Relaxed structures: ZrFe6P4

One point defect at a time was put into ZrFe6P4: P vacancy (9-fold site); P-on-Fe antisite (11-fold site); Fe vacancy (12-fold site). The perfect cell has 33 atoms. Its lattice was held, and the atoms relaxed.

A neutral P vacancy (9-fold site) in ZrFe6P4 (P-6m2), 33-atom cell, spin-polarized, relaxed in r2SCAN (doubtful):
{"group": "R32", "cell": {"a": 11.11, "c": 10.409}, "sites": [["Fe", "9d", 0, 0.1997, 0], ["Fe", "9e", 0, 0.8702, 0.5], ["Fe", "18f", 0.0034, 0.2016, 0.6746], ["Fe", "18f", 0.0051, 0.8762, 0.1409], ["P", "6c", 0, 0, 0.3287], ["P", "9e", 0, 0.4865, 0.5], ["P", "18f", 0.0081, 0.4788, 0.1668], ["Zr", "9d", 0, 0.6549, 0]]}

A neutral P vacancy (9-fold site) in ZrFe6P4 (P-6m2), 33-atom cell, spin-polarized, relaxed in PBEsol:
{"group": "R32", "cell": {"a": 11.056, "c": 10.392}, "sites": [["Fe", "9d", 0, 0.8699, 0], ["Fe", "9e", 0, 0.1884, 0.5], ["Fe", "18f", 0.0035, 0.8724, 0.6542], ["Fe", "18f", 0.0081, 0.2067, 0.1705], ["P", "6c", 0, 0, 0.1728], ["P", "9d", 0, 0.4816, 0], ["P", "18f", 0.0039, 0.4767, 0.6652], ["Zr", "9e", 0, 0.6628, 0.5]]}

A neutral P-on-Fe antisite (11-fold site) in ZrFe6P4 (P-6m2), 33-atom cell, relaxed in r2SCAN:
33
Lattice="6.4146 0 3.4697 -3.2073 5.5552 3.4697 -3.2073 -5.5552 3.4697" pbc="T T T"
Fe -1.875 2.559 3.44
P -1.395 -2.898 3.47
Fe 1.122 -2.897 3.467
P 3.232 -1.878 3.51
Zr 0.044 0.079 3.482
Fe 3.261 0.344 3.5
Fe -3.103 -3.336 5.024
Fe -1.897 -1.147 5.084
P -4.607 0.977 5.141
P -3.102 3.462 5.125
P 1.371 -4.501 5.206
Fe 1.947 -1.097 5.157
P 4.627 1.032 5.205
P -1.831 1.063 5.203
P 1.855 1.085 5.209
Fe 0.013 2.228 5.228
P 3.195 3.407 5.201
Fe -1.214 4.405 5.205
Fe 1.284 4.429 5.181
P -1.342 -4.6 5.285
Fe 3.252 -3.339 5.325
P 0.058 -2.054 5.268
Fe -4.491 -1.138 5.252
Fe 4.545 -1.2 5.385
Fe -1.279 -2.982 6.875
P -3.173 -1.86 6.899
P 2.947 -1.702 6.939
Zr -0.03 0.017 6.939
Fe 3.204 0.412 6.922
Fe -3.345 0.477 6.943
Zr 3.161 5.478 6.927
Fe 1.245 -2.981 6.957
Fe 1.942 2.599 7.004

A neutral P-on-Fe antisite (11-fold site) in ZrFe6P4 (P-6m2), 33-atom cell, relaxed in PBEsol:
33
Lattice="6.3833 0 3.4641 -3.1917 5.5281 3.4641 -3.1917 -5.5281 3.4641" pbc="T T T"
Fe -1.867 2.545 3.434
P -1.377 -2.89 3.464
Fe 1.11 -2.882 3.464
P 3.213 -1.87 3.503
Zr 0.04 0.072 3.477
Fe 3.246 0.344 3.494
Fe -3.094 -3.316 5.029
Fe -1.893 -1.139 5.087
Fe 1.941 -1.093 5.149
P -4.577 0.976 5.124
P -3.092 3.441 5.111
P 1.355 -4.473 5.197
Fe -4.466 -1.135 5.243
P 4.599 1.03 5.196
P -1.832 1.063 5.196
P 1.85 1.083 5.2
Fe 0.01 2.22 5.222
P 3.179 3.385 5.192
Fe -1.207 4.382 5.196
Fe 1.274 4.41 5.17
P -1.334 -4.571 5.281
Fe 3.232 -3.319 5.305
P 0.058 -2.052 5.268
Fe 4.516 -1.191 5.363
Fe -1.267 -2.969 6.867
Fe 1.242 -2.977 6.948
P -3.157 -1.848 6.89
P 2.945 -1.7 6.928
Zr -0.027 0.016 6.928
Fe 3.199 0.413 6.909
Fe -3.332 0.48 6.928
Zr 3.149 5.457 6.915
Fe 1.938 2.582 6.989

A neutral Fe vacancy (12-fold site) in ZrFe6P4 (P-6m2), 33-atom cell, relaxed in r2SCAN:
32
Lattice="6.4146 0 3.4697 -3.2073 5.5552 3.4697 -3.2073 -5.5552 3.4697" pbc="T T T"
Fe -1.264 -2.966 3.468
Fe 1.265 -2.966 3.465
P -3.235 -1.829 3.508
P 3.2 -1.848 3.47
Zr -0.004 0.002 3.47
Fe 3.201 0.388 3.474
Fe -1.962 2.582 3.483
Fe 1.936 2.578 3.472
P -1.384 -4.488 5.211
P 1.379 -4.5 5.205
Fe -3.195 -3.296 5.195
Fe 3.211 -3.325 5.216
P -0.013 -2.112 5.199
Fe -1.95 -1.14 5.214
Fe 1.934 -1.122 5.23
Fe 4.468 -1.11 5.209
P -4.569 1.033 5.206
P -1.829 1.022 5.22
P 1.824 1.059 5.197
P 4.615 1.073 5.19
Fe -0.012 2.24 5.201
P -3.212 3.446 5.213
P 3.236 3.44 5.203
Fe -1.268 4.441 5.179
Fe 1.278 4.436 5.193
Fe 1.246 -2.961 6.932
P -3.241 -1.839 6.901
Zr -6.361 -0.033 6.927
Fe -3.228 0.401 6.947
Fe 3.198 0.408 6.926
Fe 1.95 2.578 6.939
Zr 0.056 -0.029 6.952

A neutral Fe vacancy (12-fold site) in ZrFe6P4 (P-6m2), 33-atom cell, relaxed in PBEsol:
32
Lattice="6.3833 0 3.4641 -3.1917 5.5281 3.4641 -3.1917 -5.5281 3.4641" pbc="T T T"
Fe -1.26 -2.95 3.461
Fe 1.258 -2.952 3.461
P -3.223 -1.82 3.501
P 3.189 -1.841 3.464
Zr -0.004 0.003 3.464
Fe 3.186 0.386 3.468
Fe -1.949 2.569 3.477
Fe 1.925 2.566 3.467
P -1.371 -4.461 5.2
P 1.365 -4.474 5.196
Fe -3.185 -3.277 5.187
Fe 3.199 -3.311 5.209
P -0.014 -2.11 5.192
Fe -1.946 -1.131 5.205
Fe 1.924 -1.117 5.216
Fe 4.448 -1.106 5.202
P -4.537 1.016 5.197
P -1.828 1.026 5.21
P 1.826 1.058 5.19
P 4.58 1.07 5.182
Fe -0.01 2.229 5.19
P -3.195 3.418 5.203
P 3.234 3.421 5.195
Fe -1.262 4.42 5.176
Fe 1.275 4.413 5.183
Fe 1.241 -2.947 6.922
P -3.227 -1.827 6.891
Zr -6.338 -0.031 6.915
Zr 0.05 -0.024 6.941
Fe -3.211 0.399 6.934
Fe 3.184 0.404 6.915
Fe 1.94 2.565 6.928
